Relaxed structures: CdTe/Hg0.625Cd0.375S0.125Te0.875 on CdTe(001)

Each layer is strained to the substrate's lattice, and an alloy is one quasirandom cell.

Bulk Hg0.625Cd0.375S0.125Te0.875, strained in its (001) plane (6 Cd, 10 Hg, 2 S and 14 Te atoms), relaxed in r2SCAN+rVV10:
32
Lattice="9.232 0 0 0 9.232 0 0 0 12.6632" pbc="T T T"
Cd 4.614 9.231 0.82
Hg 0.017 0.002 0.905
Hg 9.214 4.608 0.91
Cd 4.619 4.611 1.07
S 2.313 4.611 2.304
S 6.92 4.623 2.31
Te 6.908 9.229 2.439
Te 2.337 0.001 2.464
Hg 2.313 2.519 3.849
Hg 6.923 2.507 3.799
Cd 2.299 6.697 3.775
Hg 6.915 6.727 3.839
Te 9.223 2.38 5.443
Te 0.011 6.862 5.43
Te 4.592 6.859 5.437
Te 4.629 2.382 5.457
Hg 0.004 0.003 6.983
Hg 4.613 0 6.991
Hg 9.226 4.628 7.144
Hg 4.622 4.631 7.16
Te 2.307 9.23 8.675
Te 6.925 9.223 8.664
Te 2.303 4.615 8.752
Te 6.929 4.623 8.757
Cd 2.324 2.291 10.336
Hg 6.905 2.277 10.334
Cd 2.326 6.94 10.34
Cd 6.912 6.947 10.353
Te 0.002 2.311 11.952
Te 4.611 2.364 11.982
Te 0.005 6.916 11.955
Te 4.616 6.863 11.982

A superlattice of the two layers (33 Cd, 15 Hg, 4 S and 44 Te atoms), relaxed in r2SCAN:
96
Lattice="9.232 0 0 0 9.232 0 0 0 38.5908" pbc="T T T"
Cd 0.001 9.226 0.725
Cd 4.615 9.225 0.734
Cd 4.618 4.62 0.865
Cd 9.231 4.619 0.855
Te 2.305 0 2.385
Te 6.926 -0.001 2.382
Te 2.305 4.615 2.482
Te 6.927 4.619 2.483
Cd 2.307 2.284 4.073
Cd 6.925 2.284 4.07
Cd 2.307 6.948 4.073
Cd 6.925 6.95 4.074
Te 4.617 2.296 5.709
Te 9.231 2.296 5.711
Te 0 6.937 5.713
Te 4.616 6.937 5.71
Cd 0 4.616 7.341
Cd 4.617 4.616 7.34
Cd 0 0.001 7.362
Cd 4.616 0.001 7.361
Te 2.309 0.001 8.994
Te 6.924 0.001 8.994
Te 2.309 4.616 8.986
Te 6.924 4.617 8.986
Cd 2.309 2.308 10.631
Cd 6.925 2.308 10.63
Cd 2.309 6.925 10.63
Cd 6.925 6.925 10.631
Te 0.001 2.297 12.27
Te 4.617 2.299 12.27
Te 0.001 6.937 12.27
Te 4.617 6.935 12.27
Cd 0.002 0.001 13.935
Cd 4.617 0.001 13.93
Cd 0.001 4.617 13.889
Cd 4.618 4.617 13.892
Te 2.308 4.617 15.517
Te 6.927 4.617 15.52
Te 2.312 0.002 15.586
Te 6.924 0.001 15.585
Cd 2.324 2.342 17.195
Cd 6.914 2.339 17.195
Cd 2.323 6.893 17.194
Cd 6.913 6.895 17.196
Te 0.003 2.334 18.816
Te 4.619 2.392 18.839
Te 4.617 6.84 18.84
Te 0.003 6.899 18.816
Cd 4.612 0.001 20.312
Hg 0.014 0.001 20.424
Hg 9.214 4.614 20.464
Cd 4.618 4.613 20.624
S 2.314 4.615 21.868
S 6.917 4.624 21.875
Te 2.341 0.002 21.977
Te 6.901 9.229 21.955
Cd 2.302 6.714 23.332
Hg 2.313 2.506 23.404
Hg 6.92 2.49 23.359
Hg 6.915 6.743 23.399
Te 4.626 2.375 25.024
Te 9.223 2.37 25.006
Te 0.012 6.869 24.996
Te 4.592 6.865 25.007
Hg 0.004 0.002 26.577
Hg 4.611 0 26.583
Hg 4.622 4.629 26.731
Hg 9.227 4.626 26.709
Te 2.306 0 28.274
Te 2.301 4.615 28.331
Te 6.93 4.621 28.335
Te 6.924 9.224 28.261
Cd 2.321 2.299 29.937
Hg 6.907 2.283 29.935
Cd 2.322 6.932 29.939
Cd 6.913 6.938 29.949
Te 0.001 2.314 31.564
Te 4.61 2.369 31.588
Te 0.004 6.913 31.563
Te 4.615 6.859 31.585
Cd 4.611 9.23 33.089
Hg 0.013 0.001 33.187
Hg 9.213 4.611 33.194
Cd 4.619 4.614 33.356
S 2.316 4.611 34.604
S 6.916 4.623 34.611
Te 2.337 0 34.741
Te 6.903 9.226 34.719
Hg 2.311 2.514 36.148
Hg 6.923 2.499 36.1
Cd 2.301 6.701 36.079
Hg 6.916 6.73 36.148
Te 0.015 6.861 37.745
Te 4.627 2.368 37.768
Te 9.223 2.367 37.754
Te 4.588 6.86 37.755
